Relaxed surfaces of Fe3CoB4 (Pm)

Miller indices refer to the conventional cell with roughly a = 4.0 Å, b = 3.0 Å, c = 5.4 Å, beta = 90.4°. A slab's termination, or an adsorbate's site, needn't be the most stable one. Unless it was free, the lattice is the bulk crystal's, which may come from another functional.

A (012) slab (32 B, 8 Co and 24 Fe atoms), relaxed in RPBE with the first 32 atoms held:
64
Lattice="4.0133 0 0 -0.0872 16.1176 0 0 0 20.9256" pbc="T T F"
B 1.948 3.07 5.868
B 0.961 7.194 5.938
B 1.904 11.128 5.868
B 0.918 15.253 5.938
Co 0.982 1.22 6.116
Fe 1.982 5.182 6.081
Co 0.939 9.279 6.116
Fe 1.938 13.241 6.081
B 2.968 1.691 6.341
B 2.924 9.75 6.341
B -0.001 5.792 6.397
B -0.045 13.85 6.397
Fe 3.965 3.598 6.462
Fe 2.932 7.613 6.481
Fe 3.921 11.657 6.462
Fe 2.888 15.671 6.481
B 1.969 0.862 7.825
B 1.925 8.92 7.825
B 0.912 4.937 7.875
B 0.868 12.996 7.875
Fe 1.96 3.026 7.99
Co 0.911 7.079 8.016
Fe 1.916 11.085 7.99
Co 0.867 15.138 8.016
Fe 3.958 1.425 8.448
Fe 2.927 5.416 8.405
Fe 3.914 9.484 8.448
Fe 2.883 13.475 8.405
B 3.991 3.575 8.596
B 2.892 7.575 8.564
B 3.947 11.633 8.596
B 2.848 15.634 8.564
B 1.923 6.709 9.84
B 1.88 14.767 9.84
B 0.928 2.73 9.898
B 0.885 10.789 9.898
Fe 1.973 0.822 10.005
Co 0.927 4.843 10.006
Fe 1.929 8.881 10.005
Co 0.883 12.902 10.006
Fe 2.937 3.203 10.389
Fe 3.919 7.288 10.426
Fe 2.893 11.262 10.389
Fe 3.875 15.347 10.426
B 0.01 1.355 10.624
B 2.872 5.359 10.589
B -0.034 9.414 10.624
B 2.828 13.418 10.589
Co 0.922 2.701 11.993
B 1.935 4.532 12.01
Fe 1.914 6.736 11.99
Co 0.879 10.76 11.993
B 1.892 12.591 12.01
Fe 1.87 14.794 11.99
B 0.907 0.542 12.105
B 0.864 8.6 12.105
Fe 2.93 1.056 12.33
Fe 2.886 9.114 12.33
Fe 3.918 5.136 12.354
Fe 3.874 13.195 12.354
B 2.938 3.166 12.501
B 2.895 11.224 12.501
B 3.893 7.227 12.562
B 3.849 15.286 12.562

A (012) slab (32 B, 8 Co and 24 Fe atoms), relaxed in RPBE with the first 32 atoms held:
64
Lattice="4.0133 0 0 -0.0872 16.1176 0 0 0 20.9256" pbc="T T F"
B 2.926 3.166 5.921
B 3.885 7.233 5.852
B 2.883 11.225 5.921
B 3.842 15.292 5.852
Fe 2.919 1.058 6.101
Fe 3.91 5.139 6.064
Fe 2.875 9.117 6.101
Fe 3.866 13.197 6.064
B 0.895 0.547 6.329
B 0.852 8.606 6.329
Co 0.91 2.697 6.441
B 1.93 4.532 6.426
Fe 1.908 6.734 6.433
Co 0.866 10.756 6.441
B 1.886 12.591 6.426
Fe 1.864 14.793 6.433
B 3.991 1.36 7.825
B 3.947 9.419 7.825
B 2.892 5.361 7.856
B 2.848 13.42 7.856
Fe 2.927 3.202 8.016
Fe 3.914 7.27 7.973
Fe 2.883 11.26 8.016
Fe 3.87 15.328 7.973
Fe 1.96 0.812 8.43
Co 0.911 4.864 8.405
Fe 1.916 8.87 8.43
Co 0.867 12.923 8.405
B 0.912 2.722 8.545
B 0.868 10.781 8.545
B 1.925 6.706 8.596
B 1.881 14.765 8.596
B 3.972 3.585 9.824
B 3.928 11.644 9.824
B 2.894 7.562 9.881
B 2.851 15.621 9.881
Fe 3.941 1.435 9.977
Fe 3.897 9.494 9.977
Fe 2.91 5.426 10.053
Fe 2.867 13.485 10.053
Fe 1.947 3.004 10.411
Co 0.903 7.064 10.365
Fe 1.903 11.063 10.411
Co 0.859 15.123 10.365
B 1.978 0.855 10.63
B 0.868 4.952 10.573
B 1.934 8.914 10.63
B 0.824 13.01 10.573
Fe 2.922 7.601 11.947
Fe 2.878 15.66 11.947
Fe 3.95 3.591 11.957
B -0.018 5.786 12.041
Fe 3.906 11.65 11.957
B -0.061 13.845 12.041
B 2.957 1.688 12.084
B 2.913 9.746 12.084
Co 0.969 1.217 12.314
Co 0.925 9.276 12.314
Fe 1.965 5.173 12.359
Fe 1.922 13.232 12.359
B 1.931 3.066 12.548
B 0.949 7.19 12.476
B 1.888 11.125 12.548
B 0.906 15.249 12.476

A (012) slab with H added as an adsorbate (64 B, 16 Co, 48 Fe and 1 H atoms, net moment 0.3 μB), relaxed in RPBE with the first 64 atoms held:
129
Lattice="8.0267 0 0 -0.0872 16.1176 0 0 0 20.9256" pbc="T T F"
B 2.926 3.166 5.921
B 6.94 3.166 5.921
B 3.885 7.233 5.852
B 7.899 7.233 5.852
B 2.883 11.225 5.921
B 6.896 11.225 5.921
B 3.842 15.292 5.852
B 7.855 15.292 5.852
Fe 2.919 1.058 6.101
Fe 6.932 1.058 6.101
Fe 3.91 5.139 6.064
Fe 7.923 5.139 6.064
Fe 2.875 9.117 6.101
Fe 6.889 9.117 6.101
Fe 3.866 13.197 6.064
Fe 7.879 13.197 6.064
B 0.895 0.547 6.329
B 4.909 0.547 6.329
B 0.852 8.606 6.329
B 4.865 8.606 6.329
Co 0.91 2.697 6.441
Co 4.923 2.697 6.441
B 1.93 4.532 6.426
B 5.943 4.532 6.426
Fe 1.908 6.734 6.433
Fe 5.921 6.734 6.433
Co 0.866 10.756 6.441
Co 4.88 10.756 6.441
B 1.886 12.591 6.426
B 5.899 12.591 6.426
Fe 1.864 14.793 6.433
Fe 5.877 14.793 6.433
B 3.991 1.36 7.825
B 8.004 1.36 7.825
B 3.947 9.419 7.825
B 7.96 9.419 7.825
B 2.892 5.361 7.856
B 6.905 5.361 7.856
B 2.848 13.42 7.856
B 6.861 13.42 7.856
Fe 2.927 3.202 8.016
Fe 6.94 3.202 8.016
Fe 3.914 7.27 7.973
Fe 7.927 7.27 7.973
Fe 2.883 11.26 8.016
Fe 6.896 11.26 8.016
Fe 3.87 15.328 7.973
Fe 7.884 15.328 7.973
Fe 1.96 0.812 8.43
Fe 5.973 0.812 8.43
Co 0.911 4.864 8.405
Co 4.924 4.864 8.405
Fe 1.916 8.87 8.43
Fe 5.93 8.87 8.43
Co 0.867 12.923 8.405
Co 4.881 12.923 8.405
B 0.912 2.722 8.545
B 4.925 2.722 8.545
B 0.868 10.781 8.545
B 4.882 10.781 8.545
B 1.925 6.706 8.596
B 5.938 6.706 8.596
B 1.881 14.765 8.596
B 5.895 14.765 8.596
B 3.972 3.585 9.824
B 7.986 3.579 9.821
B 3.926 11.643 9.824
B 7.939 11.646 9.823
B 2.89 7.562 9.884
B 6.911 7.567 9.882
B 2.851 15.621 9.88
B 6.864 15.622 9.88
Fe 3.941 1.433 9.979
Fe 7.954 1.432 9.979
Fe 6.925 5.419 10.046
Fe 3.893 9.489 9.98
Fe 7.911 9.496 9.974
Fe 2.911 5.43 10.054
Fe 2.866 13.484 10.051
Fe 6.879 13.486 10.053
Fe 1.948 3.004 10.409
Fe 5.96 3.001 10.408
Co 0.895 7.07 10.388
Co 4.931 7.067 10.379
Fe 1.902 11.065 10.41
Fe 5.91 11.071 10.404
Co 0.859 15.124 10.361
Co 4.872 15.124 10.361
B 1.975 0.855 10.629
B 5.988 0.854 10.629
B 0.875 4.945 10.562
B 4.882 4.951 10.573
B 1.923 8.914 10.631
B 5.953 8.916 10.632
B 0.823 13.013 10.57
B 4.835 13.012 10.572
Fe 7.964 3.581 11.949
Fe 2.929 7.599 11.944
Fe 2.878 15.66 11.943
Fe 6.891 15.661 11.942
Fe 3.952 3.586 11.955
B -0.01 5.756 11.993
B 3.994 5.782 12.044
Fe 6.921 7.607 11.98
B 6.904 9.781 12.03
Fe 3.899 11.655 11.957
Fe 7.917 11.658 11.952
B -0.064 13.847 12.042
B 3.949 13.848 12.041
B 2.958 1.684 12.086
B 6.971 1.683 12.086
B 2.911 9.754 12.08
Co 0.97 1.213 12.317
Co 4.983 1.215 12.315
Co 0.926 9.295 12.328
Co 4.925 9.285 12.311
Fe 1.971 5.16 12.369
Fe 5.978 5.166 12.355
Fe 1.919 13.234 12.354
Fe 5.931 13.238 12.355
B 1.933 3.061 12.548
B 5.946 3.062 12.547
B 0.953 7.131 12.515
B 4.959 7.186 12.491
B 5.893 11.137 12.544
B 0.905 15.248 12.474
B 4.918 15.249 12.474
B 1.878 11.127 12.556
H 0.173 7.936 13.271

A (012) slab with H added as an adsorbate (64 B, 16 Co, 48 Fe and 1 H atoms, net moment 0.2 μB), relaxed in RPBE with the first 64 atoms held:
129
Lattice="8.0267 0 0 -0.0872 16.1176 0 0 0 20.9256" pbc="T T F"
B 1.948 3.07 5.868
B 5.961 3.07 5.868
B 0.961 7.194 5.938
B 4.975 7.194 5.938
B 1.904 11.128 5.868
B 5.917 11.128 5.868
B 0.918 15.253 5.938
B 4.931 15.253 5.938
Co 0.982 1.22 6.116
Co 4.995 1.22 6.116
Fe 1.982 5.182 6.081
Fe 5.995 5.182 6.081
Co 0.939 9.279 6.116
Co 4.952 9.279 6.116
Fe 1.938 13.241 6.081
Fe 5.951 13.241 6.081
B 2.968 1.691 6.341
B 6.981 1.691 6.341
B 2.924 9.75 6.341
B 6.937 9.75 6.341
B -0.001 5.792 6.397
B 4.012 5.792 6.397
B -0.045 13.85 6.397
B 3.968 13.85 6.397
Fe 3.965 3.598 6.462
Fe 7.978 3.598 6.462
Fe 2.932 7.613 6.481
Fe 6.945 7.613 6.481
Fe 3.921 11.657 6.462
Fe 7.935 11.657 6.462
Fe 2.888 15.671 6.481
Fe 6.901 15.671 6.481
B 1.969 0.862 7.825
B 5.982 0.862 7.825
B 1.925 8.92 7.825
B 5.938 8.92 7.825
B 0.912 4.937 7.875
B 4.925 4.937 7.875
B 0.868 12.996 7.875
B 4.882 12.996 7.875
Fe 1.96 3.026 7.99
Fe 5.973 3.026 7.99
Co 0.911 7.079 8.016
Co 4.924 7.079 8.016
Fe 1.916 11.085 7.99
Fe 5.93 11.085 7.99
Co 0.867 15.138 8.016
Co 4.881 15.138 8.016
Fe 3.958 1.425 8.448
Fe 7.971 1.425 8.448
Fe 2.927 5.416 8.405
Fe 6.94 5.416 8.405
Fe 3.914 9.484 8.448
Fe 7.927 9.484 8.448
Fe 2.883 13.475 8.405
Fe 6.896 13.475 8.405
B 3.991 3.575 8.596
B 8.004 3.575 8.596
B 2.892 7.575 8.564
B 6.905 7.575 8.564
B 3.947 11.633 8.596
B 7.96 11.633 8.596
B 2.848 15.634 8.564
B 6.861 15.634 8.564
B 1.923 6.708 9.839
B 5.936 6.709 9.839
B 1.872 14.766 9.837
B 5.903 14.769 9.836
B 0.928 2.733 9.897
B 4.943 2.732 9.897
B 0.883 10.788 9.897
B 4.897 10.79 9.897
Fe 1.973 0.825 10.003
Fe 5.988 0.822 10.003
Co 0.927 4.843 10.007
Co 4.94 4.843 10.006
Fe 1.928 8.881 10.004
Fe 5.943 8.881 10.008
Co 0.879 12.902 10.01
Co 4.897 12.908 10.002
Fe 2.937 3.201 10.389
Fe 6.951 3.201 10.391
Fe 3.918 7.289 10.425
Fe 7.931 7.288 10.425
Fe 2.893 11.259 10.386
Fe 6.905 11.266 10.387
Fe 3.876 15.352 10.418
Fe 7.889 15.345 10.459
B 0.008 1.352 10.622
B 4.026 1.361 10.621
B 2.873 5.359 10.589
B 6.886 5.36 10.589
B -0.036 9.413 10.622
B 3.978 9.414 10.624
B 2.831 13.41 10.581
B 6.853 13.422 10.589
Co 0.921 2.702 11.991
Co 4.933 2.708 11.993
B 1.934 4.533 12.007
B 5.946 4.536 12.009
Fe 1.912 6.736 11.987
Fe 5.925 6.737 11.988
Co 0.875 10.755 11.992
Co 4.892 10.756 11.993
B 1.887 12.583 11.995
B 5.906 12.584 11.978
Fe 1.907 14.791 11.966
Fe 5.853 14.796 11.967
B 0.896 0.539 12.075
B 4.919 0.553 12.109
B 0.863 8.6 12.106
B 4.875 8.599 12.106
Fe 2.927 1.06 12.318
Fe 6.932 1.072 12.333
Fe 2.885 9.113 12.328
Fe 6.898 9.112 12.328
Fe 3.875 13.189 12.348
Fe 3.915 5.137 12.353
Fe 7.93 5.137 12.353
Fe 7.881 13.186 12.386
B 2.934 3.166 12.501
B 6.947 3.17 12.503
B 2.891 11.224 12.501
B 6.908 11.221 12.502
B 3.891 7.226 12.561
B 7.905 7.227 12.56
B 3.85 15.292 12.554
B 7.85 15.306 12.612
H 0.146 14.483 13.571

A (012) slab with H added as an adsorbate (64 B, 16 Co, 48 Fe and 1 H atoms, net moment 0.1 μB), relaxed in RPBE with the first 64 atoms held:
129
Lattice="8.0267 0 0 -0.0872 16.1176 0 0 0 20.9256" pbc="T T F"
B 2.926 3.166 5.921
B 6.94 3.166 5.921
B 3.885 7.233 5.852
B 7.899 7.233 5.852
B 2.883 11.225 5.921
B 6.896 11.225 5.921
B 3.842 15.292 5.852
B 7.855 15.292 5.852
Fe 2.919 1.058 6.101
Fe 6.932 1.058 6.101
Fe 3.91 5.139 6.064
Fe 7.923 5.139 6.064
Fe 2.875 9.117 6.101
Fe 6.889 9.117 6.101
Fe 3.866 13.197 6.064
Fe 7.879 13.197 6.064
B 0.895 0.547 6.329
B 4.909 0.547 6.329
B 0.852 8.606 6.329
B 4.865 8.606 6.329
Co 0.91 2.697 6.441
Co 4.923 2.697 6.441
B 1.93 4.532 6.426
B 5.943 4.532 6.426
Fe 1.908 6.734 6.433
Fe 5.921 6.734 6.433
Co 0.866 10.756 6.441
Co 4.88 10.756 6.441
B 1.886 12.591 6.426
B 5.899 12.591 6.426
Fe 1.864 14.793 6.433
Fe 5.877 14.793 6.433
B 3.991 1.36 7.825
B 8.004 1.36 7.825
B 3.947 9.419 7.825
B 7.96 9.419 7.825
B 2.892 5.361 7.856
B 6.905 5.361 7.856
B 2.848 13.42 7.856
B 6.861 13.42 7.856
Fe 2.927 3.202 8.016
Fe 6.94 3.202 8.016
Fe 3.914 7.27 7.973
Fe 7.927 7.27 7.973
Fe 2.883 11.26 8.016
Fe 6.896 11.26 8.016
Fe 3.87 15.328 7.973
Fe 7.884 15.328 7.973
Fe 1.96 0.812 8.43
Fe 5.973 0.812 8.43
Co 0.911 4.864 8.405
Co 4.924 4.864 8.405
Fe 1.916 8.87 8.43
Fe 5.93 8.87 8.43
Co 0.867 12.923 8.405
Co 4.881 12.923 8.405
B 0.912 2.722 8.545
B 4.925 2.722 8.545
B 0.868 10.781 8.545
B 4.882 10.781 8.545
B 1.925 6.706 8.596
B 5.938 6.706 8.596
B 1.881 14.765 8.596
B 5.895 14.765 8.596
B 3.963 3.587 9.818
B 7.998 3.588 9.822
B 3.928 11.643 9.824
B 7.941 11.644 9.823
B 2.895 7.563 9.879
B 6.908 7.565 9.878
B 2.849 15.617 9.879
B 6.866 15.62 9.88
Fe 3.94 1.431 9.972
Fe 7.954 1.44 9.974
Fe 6.927 5.426 10.048
Fe 3.897 9.492 9.979
Fe 7.91 9.494 9.976
Fe 2.911 5.428 10.057
Fe 2.867 13.484 10.053
Fe 6.881 13.484 10.053
Fe 5.961 3.005 10.401
Co 0.901 7.074 10.356
Co 4.918 7.069 10.365
Fe 1.902 11.062 10.411
Fe 5.915 11.062 10.41
Co 0.858 15.127 10.364
Co 4.871 15.122 10.363
Fe 1.949 3.013 10.452
B 5.993 0.849 10.625
B 1.976 0.858 10.628
B 0.885 4.951 10.585
B 4.881 4.963 10.559
B 1.931 8.914 10.627
B 5.949 8.914 10.63
B 0.824 13.009 10.573
B 4.838 13.008 10.573
Fe 3.995 3.593 11.938
Fe 7.932 3.58 11.936
Fe 2.918 7.598 11.941
Fe 6.935 7.595 11.947
Fe 6.889 15.648 11.95
Fe 2.876 15.652 11.948
B -0.015 5.789 12.017
B 3.989 5.789 12.026
Fe 3.905 11.644 11.958
Fe 7.918 11.644 11.957
B -0.066 13.835 12.043
B 3.95 13.837 12.043
B 2.951 1.675 12.057
B 6.969 1.669 12.088
B 2.912 9.739 12.088
B 6.925 9.742 12.084
Co 0.958 1.19 12.315
Co 4.983 1.204 12.305
Fe 5.979 5.173 12.346
Co 0.924 9.27 12.311
Co 4.937 9.268 12.313
Fe 1.958 5.164 12.404
Fe 1.919 13.221 12.357
Fe 5.932 13.221 12.358
B 5.946 3.05 12.542
B 0.954 7.186 12.473
B 4.958 7.183 12.476
B 1.887 11.117 12.549
B 5.899 11.117 12.549
B 0.9 15.234 12.479
B 4.914 15.241 12.477
B 1.934 3.018 12.618
H 2.096 3.797 13.622

A (012) slab with CO added as an adsorbate (64 B, 1 C, 16 Co, 48 Fe and 1 O atoms, net moment 1.4 μB), relaxed in RPBE with the first 64 atoms held:
130
Lattice="8.0267 0 0 -0.0872 16.1176 0 0 0 20.9256" pbc="T T F"
B 1.948 3.07 5.868
B 5.961 3.07 5.868
B 0.961 7.194 5.938
B 4.975 7.194 5.938
B 1.904 11.128 5.868
B 5.917 11.128 5.868
B 0.918 15.253 5.938
B 4.931 15.253 5.938
Co 0.982 1.22 6.116
Co 4.995 1.22 6.116
Fe 1.982 5.182 6.081
Fe 5.995 5.182 6.081
Co 0.939 9.279 6.116
Co 4.952 9.279 6.116
Fe 1.938 13.241 6.081
Fe 5.951 13.241 6.081
B 2.968 1.691 6.341
B 6.981 1.691 6.341
B 2.924 9.75 6.341
B 6.937 9.75 6.341
B -0.001 5.792 6.397
B 4.012 5.792 6.397
B -0.045 13.85 6.397
B 3.968 13.85 6.397
Fe 3.965 3.598 6.462
Fe 7.978 3.598 6.462
Fe 2.932 7.613 6.481
Fe 6.945 7.613 6.481
Fe 3.921 11.657 6.462
Fe 7.935 11.657 6.462
Fe 2.888 15.671 6.481
Fe 6.901 15.671 6.481
B 1.969 0.862 7.825
B 5.982 0.862 7.825
B 1.925 8.92 7.825
B 5.938 8.92 7.825
B 0.912 4.937 7.875
B 4.925 4.937 7.875
B 0.868 12.996 7.875
B 4.882 12.996 7.875
Fe 1.96 3.026 7.99
Fe 5.973 3.026 7.99
Co 0.911 7.079 8.016
Co 4.924 7.079 8.016
Fe 1.916 11.085 7.99
Fe 5.93 11.085 7.99
Co 0.867 15.138 8.016
Co 4.881 15.138 8.016
Fe 3.958 1.425 8.448
Fe 7.971 1.425 8.448
Fe 2.927 5.416 8.405
Fe 6.94 5.416 8.405
Fe 3.914 9.484 8.448
Fe 7.927 9.484 8.448
Fe 2.883 13.475 8.405
Fe 6.896 13.475 8.405
B 3.991 3.575 8.596
B 8.004 3.575 8.596
B 2.892 7.575 8.564
B 6.905 7.575 8.564
B 3.947 11.633 8.596
B 7.96 11.633 8.596
B 2.848 15.634 8.564
B 6.861 15.634 8.564
B 1.917 6.711 9.837
B 5.936 6.708 9.83
B 1.88 14.766 9.839
B 5.894 14.768 9.839
B 0.927 2.739 9.901
B 4.948 2.73 9.896
B 0.883 10.786 9.899
B 4.898 10.789 9.899
Fe 1.974 0.824 10.003
Fe 5.989 0.823 10.008
Co 4.939 4.841 10
Co 0.917 4.857 10.026
Fe 1.931 8.881 10.006
Fe 5.942 8.878 10.006
Co 0.884 12.899 10.005
Co 4.897 12.901 10.006
Fe 2.937 3.205 10.389
Fe 6.958 3.223 10.401
Fe 3.916 7.289 10.42
Fe 7.929 7.284 10.429
Fe 2.893 11.259 10.391
Fe 6.907 11.26 10.389
Fe 3.874 15.346 10.425
Fe 7.891 15.343 10.424
B 0.006 1.353 10.621
B 4.026 1.355 10.621
B 2.862 5.361 10.586
B 6.874 5.365 10.586
B -0.035 9.407 10.627
B 3.981 9.414 10.624
B 2.829 13.416 10.589
B 6.842 13.416 10.588
Co 0.927 2.67 11.989
Co 4.939 2.706 11.987
B 1.9 4.534 12.029
B 5.951 4.536 11.99
Fe 1.927 6.747 11.977
Fe 5.906 6.73 11.975
Co 0.877 10.749 11.992
Co 4.891 10.755 11.994
B 1.891 12.585 12.006
B 5.905 12.586 12.006
Fe 1.871 14.792 11.989
Fe 5.884 14.792 11.984
B 0.907 0.538 12.106
B 4.923 0.541 12.102
B 0.855 8.584 12.123
B 4.879 8.597 12.111
Fe 2.935 1.049 12.326
Fe 6.94 1.054 12.332
Fe 3.908 5.12 12.315
Fe 2.886 9.111 12.33
Fe 6.899 9.103 12.332
Fe 7.937 5.084 12.433
Fe 3.874 13.191 12.353
Fe 7.887 13.191 12.353
B 2.943 3.164 12.487
B 6.953 3.166 12.509
B 7.903 7.192 12.528
B 2.894 11.221 12.502
B 6.907 11.218 12.499
B 3.893 7.219 12.552
B 3.853 15.282 12.56
B 7.861 15.284 12.56
C 7.968 5.109 14.207
O 7.979 5.126 15.367

A (012) slab with CO added as an adsorbate (64 B, 1 C, 16 Co, 48 Fe and 1 O atoms, net moment 1.3 μB), relaxed in RPBE with the first 64 atoms held:
130
Lattice="8.0267 0 0 -0.0872 16.1176 0 0 0 20.9256" pbc="T T F"
B 2.926 3.166 5.921
B 6.94 3.166 5.921
B 3.885 7.233 5.852
B 7.899 7.233 5.852
B 2.883 11.225 5.921
B 6.896 11.225 5.921
B 3.842 15.292 5.852
B 7.855 15.292 5.852
Fe 2.919 1.058 6.101
Fe 6.932 1.058 6.101
Fe 3.91 5.139 6.064
Fe 7.923 5.139 6.064
Fe 2.875 9.117 6.101
Fe 6.889 9.117 6.101
Fe 3.866 13.197 6.064
Fe 7.879 13.197 6.064
B 0.895 0.547 6.329
B 4.909 0.547 6.329
B 0.852 8.606 6.329
B 4.865 8.606 6.329
Co 0.91 2.697 6.441
Co 4.923 2.697 6.441
B 1.93 4.532 6.426
B 5.943 4.532 6.426
Fe 1.908 6.734 6.433
Fe 5.921 6.734 6.433
Co 0.866 10.756 6.441
Co 4.88 10.756 6.441
B 1.886 12.591 6.426
B 5.899 12.591 6.426
Fe 1.864 14.793 6.433
Fe 5.877 14.793 6.433
B 3.991 1.36 7.825
B 8.004 1.36 7.825
B 3.947 9.419 7.825
B 7.96 9.419 7.825
B 2.892 5.361 7.856
B 6.905 5.361 7.856
B 2.848 13.42 7.856
B 6.861 13.42 7.856
Fe 2.927 3.202 8.016
Fe 6.94 3.202 8.016
Fe 3.914 7.27 7.973
Fe 7.927 7.27 7.973
Fe 2.883 11.26 8.016
Fe 6.896 11.26 8.016
Fe 3.87 15.328 7.973
Fe 7.884 15.328 7.973
Fe 1.96 0.812 8.43
Fe 5.973 0.812 8.43
Co 0.911 4.864 8.405
Co 4.924 4.864 8.405
Fe 1.916 8.87 8.43
Fe 5.93 8.87 8.43
Co 0.867 12.923 8.405
Co 4.881 12.923 8.405
B 0.912 2.722 8.545
B 4.925 2.722 8.545
B 0.868 10.781 8.545
B 4.882 10.781 8.545
B 1.925 6.706 8.596
B 5.938 6.706 8.596
B 1.881 14.765 8.596
B 5.895 14.765 8.596
B 3.97 3.585 9.823
B 7.992 3.577 9.827
B 3.929 11.643 9.824
B 7.941 11.643 9.824
B 2.894 7.563 9.88
B 6.908 7.563 9.88
B 2.843 15.626 9.879
B 6.872 15.628 9.877
Fe 3.94 1.434 9.968
Fe 7.967 1.43 10.02
Fe 6.925 5.425 10.049
Fe 3.897 9.493 9.979
Fe 7.911 9.494 9.978
Fe 2.868 13.485 10.048
Fe 6.881 13.484 10.046
Fe 2.909 5.425 10.051
Fe 1.948 2.998 10.413
Fe 5.957 3.01 10.406
Co 0.903 7.067 10.362
Co 4.916 7.063 10.362
Fe 1.903 11.066 10.41
Fe 5.917 11.063 10.41
Co 0.861 15.118 10.363
Co 4.877 15.125 10.361
B 1.968 0.856 10.644
B 5.996 0.859 10.623
B 0.87 4.956 10.568
B 4.879 4.952 10.57
B 1.932 8.916 10.629
B 5.946 8.913 10.63
B 0.824 13.009 10.57
B 4.839 13.011 10.572
Fe 7.961 3.601 11.947
Fe 2.923 7.604 11.942
Fe 6.934 7.6 11.943
Fe 2.878 15.652 11.934
Fe 6.89 15.656 11.938
B 2.94 1.691 12.034
Fe 3.95 3.59 11.955
B -0.021 5.788 12.042
B 3.989 5.787 12.042
Fe 3.907 11.648 11.957
Fe 7.921 11.648 11.956
B -0.066 13.836 12.043
B 3.952 13.84 12.046
B 6.968 1.693 12.089
B 2.914 9.746 12.087
B 6.927 9.745 12.087
Co 4.973 1.212 12.295
Co 0.925 9.274 12.315
Co 4.939 9.275 12.315
Fe 1.961 5.179 12.355
Fe 5.973 5.174 12.353
Fe 1.924 13.232 12.354
Fe 5.935 13.23 12.35
Co 0.936 1.215 12.538
B 1.948 3.092 12.537
B 5.929 3.066 12.539
B 0.948 7.19 12.474
B 4.961 7.189 12.473
B 1.889 11.124 12.546
B 5.902 11.124 12.547
B 0.918 15.222 12.453
B 4.919 15.244 12.476
C 0.82 1.203 14.286
O 0.754 1.192 15.441

A (012) slab with CO added as an adsorbate (64 B, 1 C, 16 Co, 48 Fe and 1 O atoms, net moment 1.8 μB), relaxed in RPBE with the first 64 atoms held:
130
Lattice="8.0267 0 0 -0.0872 16.1176 0 0 0 20.9256" pbc="T T F"
B 2.926 3.166 5.921
B 6.94 3.166 5.921
B 3.885 7.233 5.852
B 7.899 7.233 5.852
B 2.883 11.225 5.921
B 6.896 11.225 5.921
B 3.842 15.292 5.852
B 7.855 15.292 5.852
Fe 2.919 1.058 6.101
Fe 6.932 1.058 6.101
Fe 3.91 5.139 6.064
Fe 7.923 5.139 6.064
Fe 2.875 9.117 6.101
Fe 6.889 9.117 6.101
Fe 3.866 13.197 6.064
Fe 7.879 13.197 6.064
B 0.895 0.547 6.329
B 4.909 0.547 6.329
B 0.852 8.606 6.329
B 4.865 8.606 6.329
Co 0.91 2.697 6.441
Co 4.923 2.697 6.441
B 1.93 4.532 6.426
B 5.943 4.532 6.426
Fe 1.908 6.734 6.433
Fe 5.921 6.734 6.433
Co 0.866 10.756 6.441
Co 4.88 10.756 6.441
B 1.886 12.591 6.426
B 5.899 12.591 6.426
Fe 1.864 14.793 6.433
Fe 5.877 14.793 6.433
B 3.991 1.36 7.825
B 8.004 1.36 7.825
B 3.947 9.419 7.825
B 7.96 9.419 7.825
B 2.892 5.361 7.856
B 6.905 5.361 7.856
B 2.848 13.42 7.856
B 6.861 13.42 7.856
Fe 2.927 3.202 8.016
Fe 6.94 3.202 8.016
Fe 3.914 7.27 7.973
Fe 7.927 7.27 7.973
Fe 2.883 11.26 8.016
Fe 6.896 11.26 8.016
Fe 3.87 15.328 7.973
Fe 7.884 15.328 7.973
Fe 1.96 0.812 8.43
Fe 5.973 0.812 8.43
Co 0.911 4.864 8.405
Co 4.924 4.864 8.405
Fe 1.916 8.87 8.43
Fe 5.93 8.87 8.43
Co 0.867 12.923 8.405
Co 4.881 12.923 8.405
B 0.912 2.722 8.545
B 4.925 2.722 8.545
B 0.868 10.781 8.545
B 4.882 10.781 8.545
B 1.925 6.706 8.596
B 5.938 6.706 8.596
B 1.881 14.765 8.596
B 5.895 14.765 8.596
B 3.962 3.591 9.817
B 7.991 3.593 9.821
B 3.929 11.644 9.825
B 7.942 11.646 9.824
B 2.898 7.56 9.88
B 6.911 7.564 9.877
B 2.848 15.625 9.881
B 6.864 15.623 9.881
Fe 3.94 1.439 9.978
Fe 7.952 1.443 9.98
Fe 3.897 9.496 9.974
Fe 7.915 9.492 9.979
Fe 2.914 5.435 10.051
Fe 6.931 5.428 10.052
Fe 2.866 13.487 10.053
Fe 6.88 13.486 10.054
Fe 1.947 3.03 10.414
Fe 5.959 3.012 10.407
Co 0.91 7.073 10.366
Co 4.922 7.072 10.365
Fe 1.904 11.067 10.411
Fe 5.917 11.063 10.411
Co 0.857 15.132 10.363
Co 4.87 15.127 10.363
B 1.976 0.866 10.629
B 5.99 0.856 10.627
B 0.886 4.949 10.587
B 4.861 4.961 10.566
B 1.939 8.917 10.63
B 5.95 8.915 10.627
B 0.824 13.013 10.574
B 4.837 13.012 10.575
Fe 3.965 3.568 11.943
Fe 2.921 7.605 11.949
Fe 6.942 7.583 11.94
Fe 2.873 15.661 11.947
Fe 6.89 15.657 11.946
Fe 7.935 3.576 11.954
B -0.017 5.769 12.034
Fe 3.908 11.643 11.959
Fe 7.92 11.644 11.956
B -0.063 13.842 12.041
B 3.95 13.843 12.04
B 2.949 1.69 12.091
B 6.964 1.68 12.094
B 3.936 5.764 12.062
B 2.914 9.741 12.092
B 6.93 9.735 12.086
Co 0.962 1.219 12.318
Co 4.979 1.206 12.31
Fe 5.959 5.19 12.308
Co 0.923 9.263 12.315
Co 4.941 9.264 12.311
Fe 1.92 13.223 12.36
Fe 5.934 13.223 12.364
B 1.926 3.074 12.53
B 5.933 3.063 12.537
Fe 1.944 5.173 12.456
B 0.947 7.167 12.476
B 4.965 7.16 12.462
B 5.903 11.113 12.548
B 0.901 15.246 12.476
B 4.918 15.243 12.476
B 1.886 11.114 12.551
C 1.982 5.178 14.233
O 2.004 5.18 15.392
